Relaxed point defects in Cd3BeSe4 (P-43m)

Each is one defect in a periodic cell, named by the atoms that it adds and removes. Nearby atoms may have rearranged, and its site needn't be the most stable one. Unless it was free, the lattice is the bulk crystal's, which may come from another functional.

Cu in place of one Cd atom (Be6Cd17CuSe24, atomic moments summing to 0.8 μB), relaxed in HSE06:
48
Lattice="-5.8545 -5.8545 5.8545 -5.8545 5.8545 5.8545 -5.8545 0 -11.709" pbc="T T T"
Cd -8.707 0.051 -8.78
Se -7.004 1.399 -7.256
Be -5.843 0.017 -5.864
Cd -8.709 2.914 -5.899
Be -11.713 -5.834 -5.848
Cd -8.85 -2.943 -5.824
Be -11.67 -0.007 -5.85
Se -7.186 -1.292 -4.571
Se -10.362 1.326 -4.57
Se -10.568 -4.448 -4.458
Se -12.84 -1.388 -4.47
Se -4.549 1.319 -4.536
Cd -14.569 -0.054 -2.952
Cu -11.721 -2.921 -2.927
Cd -8.845 -0.057 -2.911
Cd -2.923 0.006 -2.931
Cd -11.704 2.922 -2.932
Cd -5.87 2.931 -2.909
Se -10.578 -1.388 -1.395
Se -16.228 -1.294 -1.296
Se -4.55 -1.315 -1.325
Se -13.048 1.329 -1.297
Se -7.186 1.274 -1.322
Se -10.398 4.54 -1.298
Cd -8.845 -2.912 -0.061
Be -11.75 -0.009 -0.013
Be -5.853 -0.003 -0.005
Cd -8.771 2.916 0
Se -13.046 -1.282 1.34
Se -7.181 -1.327 1.274
Se -10.402 1.281 1.289
Se -4.529 1.317 1.306
Se -7.156 4.536 1.315
Cd -5.83 -2.921 2.901
Cd -8.779 -0.019 2.922
Cd -14.709 0.053 2.914
Cd -11.72 2.924 2.893
Cd -5.834 2.926 2.95
Se -7.151 -4.533 4.529
Se -4.511 -1.278 4.512
Se -13.029 1.315 4.535
Se -10.383 -1.323 4.569
Se -7.155 1.285 4.552
Cd -8.785 2.918 5.84
Cd -8.716 -2.91 5.895
Be -11.709 -0.002 5.853
Se -7.159 4.541 7.146
Se -10.372 1.276 7.166

Cu in place of one Cd atom (Be6Cd17CuSe24, charge -1), relaxed in HSE06:
48
Lattice="-5.8545 -5.8545 5.8545 -5.8545 5.8545 5.8545 -5.8545 0 -11.709" pbc="T T T"
Cd -8.719 0.045 -8.739
Se -7.048 1.403 -7.264
Se -10.383 -1.293 -7.175
Be -5.879 0.043 -5.9
Cd -8.716 2.88 -5.908
Be -11.679 -5.814 -5.813
Cd -8.84 -2.971 -5.813
Be -11.716 -0.038 -5.811
Se -7.181 -1.293 -4.576
Se -10.38 1.318 -4.56
Se -10.506 -4.45 -4.453
Se -12.906 -1.394 -4.459
Se -4.54 1.313 -4.549
Cd -5.87 -2.925 -2.967
Cd -14.571 -0.058 -2.959
Cu -11.702 -2.913 -2.931
Cd -8.836 -0.062 -2.903
Cd -2.923 0.007 -2.932
Cd -11.701 2.921 -2.93
Se -10.503 -1.393 -1.402
Se -16.227 -1.29 -1.284
Se -4.55 -1.314 -1.321
Se -13.028 1.319 -1.302
Se -7.17 1.291 -1.325
Se -10.391 4.55 -1.312
Cd -8.834 -2.894 -0.069
Be -11.698 -0.04 -0.05
Be -5.851 0.008 0.004
Cd -8.775 2.924 -0.012
Se -13.027 -1.298 1.312
Se -7.168 -1.322 1.29
Se -10.391 1.29 1.289
Se -4.529 1.31 1.316
Se -7.151 4.536 1.315
Cd -11.714 -2.922 2.921
Cd -5.837 -2.923 2.927
Cd -14.686 0.047 2.873
Cd -8.778 -0.01 2.923
Cd -5.823 2.929 2.96
Se -7.16 -4.543 4.54
Se -13.023 1.311 4.53
Se -10.389 -1.319 4.559
Se -7.161 1.289 4.556
Be -11.706 0.008 5.847
Cd -8.72 -2.893 5.911
Cd -8.78 2.923 5.853
Se -10.383 1.291 7.171
Se -7.162 4.546 7.158

Cu in place of one Cd atom (Be6Cd17CuSe24, charge +1), relaxed in HSE06:
48
Lattice="-5.8545 -5.8545 5.8545 -5.8545 5.8545 5.8545 -5.8545 0 -11.709" pbc="T T T"
Cd -8.7 0.042 -8.8
Se -6.957 1.398 -7.257
Be -11.628 0.008 -5.87
Be -5.802 0.013 -5.865
Cd -8.707 2.928 -5.898
Cd -8.847 -2.924 -5.832
Se -7.17 -1.287 -4.59
Se -10.345 1.328 -4.575
Se -10.599 -4.448 -4.469
Se -12.797 -1.381 -4.474
Se -4.544 1.331 -4.54
Cu -11.716 -2.92 -2.937
Cd -8.832 -0.057 -2.928
Cd -14.579 -0.049 -2.945
Cd -2.924 0.002 -2.938
Cd -11.702 2.921 -2.939
Cd -5.868 2.93 -2.902
Se -10.625 -1.384 -1.403
Se -16.24 -1.287 -1.285
Se -4.554 -1.315 -1.336
Se -13.062 1.335 -1.301
Se -7.195 1.263 -1.326
Se -10.391 4.531 -1.309
Cd -8.834 -2.923 -0.06
Be -11.788 0.008 -0.007
Be -5.857 -0.013 -0.016
Be -0.038 0.012 -0.007
Cd -8.757 2.92 0.001
Se -13.054 -1.28 1.344
Se -7.186 -1.323 1.264
Se -10.4 1.273 1.264
Se -4.534 1.309 1.306
Se -7.147 4.536 1.319
Cd -5.829 -2.928 2.878
Cd -14.711 0.048 2.923
Cd -8.778 -0.013 2.917
Cd -11.709 2.914 2.885
Cd -5.839 2.916 2.946
Se -7.153 -4.528 4.517
Se -4.503 -1.278 4.492
Se -13.017 1.312 4.526
Se -10.37 -1.32 4.571
Se -7.151 1.273 4.567
Cd -8.792 2.923 5.829
Cd -8.721 -2.927 5.885
Be -11.701 -0.012 5.853
Se -7.163 4.531 7.144
Se -10.358 1.265 7.153
